Relaxed structures: F-43m TiPtGe(100) on P-1 Nb2Se9(001)

4 cells of TiPtGe(100) on 1 of Nb2Se9(001), with [01-1] along [100]; the film is strained by +1.0% and −3.5% in the plane and +1.6% along its normal. The learned potential PET-MAD placed the film on the substrate, for up to three pairs of terminations. DFT then relaxed up to 6 Å on each side of the interface, with the rest of the substrate held and the rest of the film rigid, and the same atoms of each slab alone.

The interface (32 Ge, 12 Nb, 32 Pt, 54 Se and 32 Ti atoms), relaxed in r2SCAN+rVV10:
162
Lattice="8.2038 0 0 -0.3284 8.3788 0 0 0 64" pbc="T T F"
Se 4.675 4.086 6.739
Se 6.632 2.851 6.785
Se 4.175 0.456 8.664
Se 1.272 1.839 8.819
Nb 5.068 2.656 8.784
Se 2.613 3.654 9.499
Se 7.257 2.112 10.06
Nb 2.874 1.456 10.977
Se 1.624 7.335 10.99
Se 5.158 2.912 11.332
Se 3.614 7.69 12.131
Se 0.768 2.373 12.262
Se 7.099 7.564 12.909
Nb 1.726 0.139 13.325
Se 2.809 2.484 13.45
Se 6.255 0.404 14.553
Se 1.556 6.188 14.746
Se 5.1 5.219 14.775
Se 7.135 4.107 14.864
Nb 7.185 6.673 15.507
Se 0.462 0.718 15.631
Se 2.603 8.114 15.651
Se 2.404 3.19 17.048
Se 4.873 2.207 17.067
Nb 6.026 4.631 17.192
Se 6.077 7.197 17.834
Se -0.092 6.084 17.924
Se 3.451 5.116 17.953
Se 7.284 2.521 18.146
Se 2.609 0.326 19.311
Nb 3.589 2.774 19.366
Se 6.09 3.762 19.785
Se 4.573 0.605 20.525
Se 1.398 3.684 20.508
Se 8.084 0.526 21.248
Nb 2.382 1.514 21.668
Se 3.361 3.963 21.722
Se 6.89 1.768 22.888
Se 5.734 6.583 23.11
Se 2.191 7.551 23.08
Se 7.77 5.47 23.199
Nb 7.82 8.036 23.842
Se 3.567 1.099 23.986
Se 1.097 2.082 23.966
Se 5.508 3.57 25.402
Se 3.039 4.553 25.382
Nb 6.661 5.995 25.526
Se 7.04 0.181 26.169
Se 4.086 6.48 26.288
Se 0.543 7.448 26.258
Se 7.919 3.884 26.48
Nb 4.232 4.172 27.702
Se 3.09 1.807 27.756
Se 6.747 5.103 28.128
Se 5.16 1.926 28.77
Se 2.176 5.192 29.024
Se 0.468 2.361 29.741
Se 4.256 5.398 30.029
Nb 3.146 2.996 30.147
Se 2.847 0.577 31.557
Se 5.065 2.365 31.925
Nb 0.794 1.988 32.065
Se 7.036 3.946 32.52
Se 2.112 4.105 32.485
Se 7.212 8.361 32.529
Se 4.085 6.384 33.545
Pt 3.362 2.029 33.7
Pt 7.38 6.16 33.786
Ti 7.542 0.271 35
Ti 7.391 3.82 35.002
Ti 3.206 4.371 34.953
Ti 3.098 8.212 35.017
Ge 1.337 2.047 35.19
Ge 5.406 2.049 35.204
Ge 1.101 6.247 35.239
Ge 5.6 6.259 35.395
Pt 1.215 4.137 36.637
Pt 5.278 4.141 36.615
Pt 1.031 8.344 36.645
Pt 5.117 8.351 36.643
Ti 1.277 2.053 38.136
Ti 5.364 2.062 38.146
Ge 7.349 4.14 38.144
Ge 3.251 4.152 38.148
Ti 1.102 6.238 38.135
Ti 5.197 6.245 38.159
Ge 3.075 8.334 38.158
Ge 7.182 8.347 38.158
Pt 3.322 2.055 39.653
Pt 7.424 2.055 39.653
Pt 3.158 6.244 39.653
Pt 7.26 6.244 39.653
Ti 3.24 4.149 41.148
Ti 7.342 4.149 41.148
Ti 3.076 8.339 41.148
Ti 7.177 8.339 41.148
Ge 1.271 2.055 41.177
Ge 5.373 2.055 41.177
Ge 1.107 6.244 41.177
Ge 5.209 6.244 41.177
Pt 1.189 4.149 42.667
Pt 5.291 4.149 42.667
Pt 1.025 8.339 42.667
Pt 5.127 8.339 42.667
Ti 1.271 2.055 44.163
Ti 5.373 2.055 44.163
Ge 3.24 4.149 44.191
Ge 7.342 4.149 44.191
Ti 1.107 6.244 44.163
Ti 5.209 6.244 44.163
Ge 3.076 8.339 44.191
Ge 7.178 8.339 44.191
Pt 3.322 2.055 45.682
Pt 7.424 2.055 45.682
Pt 3.158 6.244 45.682
Pt 7.26 6.244 45.682
Ge 1.271 2.055 47.206
Ge 5.373 2.055 47.206
Ti 3.24 4.149 47.177
Ti 7.342 4.149 47.177
Ge 1.107 6.244 47.206
Ge 5.209 6.244 47.206
Ti 3.076 8.339 47.177
Ti 7.177 8.339 47.177
Pt 1.189 4.149 48.696
Pt 5.291 4.149 48.696
Pt 1.025 8.339 48.696
Pt 5.127 8.339 48.696
Ti 1.271 2.055 50.192
Ti 5.373 2.055 50.192
Ge 3.24 4.149 50.22
Ge 7.342 4.149 50.22
Ti 1.107 6.244 50.192
Ti 5.209 6.244 50.192
Ge 3.076 8.339 50.22
Ge 7.178 8.339 50.22
Pt 3.322 2.055 51.711
Pt 7.424 2.055 51.711
Pt 3.158 6.244 51.711
Pt 7.26 6.244 51.711
Ge 1.274 2.05 53.209
Ge 5.373 2.051 53.209
Ti 3.237 4.146 53.207
Ti 7.344 4.153 53.207
Ge 1.107 6.24 53.209
Ge 5.212 6.24 53.209
Ti 3.078 8.342 53.207
Ti 7.174 8.335 53.207
Pt 1.189 4.145 54.692
Pt 5.289 4.144 54.685
Pt 1.023 8.333 54.685
Pt 5.127 8.334 54.692
Ti 1.462 2.046 56.173
Ti 5.171 2.056 56.178
Ti 0.905 6.245 56.178
Ti 5.4 6.236 56.173
Ge 3.389 0.062 56.283
Ge 3.252 4.024 56.286
Ge 7.326 4.252 56.283
Ge 7.189 8.213 56.286
Pt 7.418 2.043 57.312
Pt 3.151 6.232 57.312

The strained slab of F-43m TiPtGe(100) alone (32 Ge, 32 Pt and 32 Ti atoms), relaxed in r2SCAN+rVV10:
96
Lattice="8.2038 0 0 -0.3284 8.3788 0 0 0 38.4" pbc="T T F"
Pt 3.504 2.074 7.508
Pt 7.442 6.264 7.508
Ge 1.298 2.085 8.622
Ge 5.71 2.062 8.62
Ge 1.444 6.252 8.62
Ge 5.236 6.274 8.622
Ti 7.675 0.119 8.691
Ti 7.537 4.029 8.692
Ti 3.409 4.308 8.691
Ti 3.271 8.219 8.692
Pt 1.371 4.168 10.22
Pt 5.473 4.168 10.206
Pt 1.206 8.357 10.206
Pt 5.309 8.357 10.22
Ti 1.45 2.07 11.664
Ti 5.557 2.076 11.663
Ge 3.424 4.171 11.714
Ge 7.522 4.163 11.714
Ti 1.291 6.265 11.663
Ti 5.388 6.26 11.664
Ge 3.255 8.353 11.714
Ge 7.362 8.361 11.714
Pt 3.504 2.072 13.186
Pt 7.606 2.072 13.186
Pt 3.339 6.262 13.186
Pt 7.441 6.262 13.186
Ge 1.453 2.072 14.709
Ge 5.555 2.072 14.709
Ti 3.421 4.167 14.681
Ti 7.523 4.167 14.681
Ge 1.289 6.262 14.709
Ge 5.391 6.262 14.709
Ti 3.257 8.356 14.681
Ti 7.359 8.356 14.681
Pt 1.371 4.167 16.2
Pt 5.473 4.167 16.2
Pt 1.206 8.356 16.2
Pt 5.308 8.356 16.2
Ti 1.453 2.072 17.696
Ti 5.555 2.072 17.696
Ge 3.422 4.167 17.724
Ge 7.524 4.167 17.724
Ti 1.288 6.262 17.696
Ti 5.39 6.262 17.696
Ge 3.258 8.357 17.724
Ge 7.359 8.357 17.724
Pt 3.504 2.072 19.215
Pt 7.606 2.072 19.215
Pt 3.339 6.262 19.215
Pt 7.441 6.262 19.215
Ge 1.453 2.072 20.738
Ge 5.555 2.072 20.738
Ti 3.421 4.167 20.71
Ti 7.523 4.167 20.71
Ge 1.289 6.262 20.738
Ge 5.391 6.262 20.738
Ti 3.257 8.356 20.71
Ti 7.359 8.356 20.71
Pt 1.371 4.167 22.229
Pt 5.473 4.167 22.229
Pt 1.206 8.356 22.229
Pt 5.308 8.356 22.229
Ti 1.453 2.072 23.724
Ti 5.555 2.072 23.724
Ti 1.288 6.262 23.724
Ti 5.39 6.262 23.724
Ge 3.422 4.167 23.753
Ge 7.524 4.167 23.753
Ge 3.258 8.357 23.753
Ge 7.359 8.357 23.753
Pt 3.504 2.072 25.244
Pt 7.606 2.072 25.244
Pt 3.339 6.262 25.244
Pt 7.441 6.262 25.244
Ge 1.456 2.068 26.742
Ge 5.555 2.069 26.742
Ti 3.418 4.163 26.74
Ti 7.526 4.17 26.74
Ge 1.289 6.258 26.742
Ge 5.394 6.257 26.742
Ti 3.26 8.36 26.74
Ti 7.356 8.353 26.74
Pt 1.371 4.163 28.225
Pt 5.471 4.162 28.218
Pt 1.205 8.351 28.218
Pt 5.308 8.352 28.225
Ti 1.644 2.064 29.706
Ti 5.353 2.074 29.711
Ti 1.087 6.263 29.711
Ti 5.582 6.253 29.706
Ge 3.571 0.08 29.815
Ge 3.433 4.041 29.819
Ge 7.508 4.269 29.815
Ge 7.371 8.231 29.819
Pt 7.599 2.06 30.845
Pt 3.333 6.25 30.845
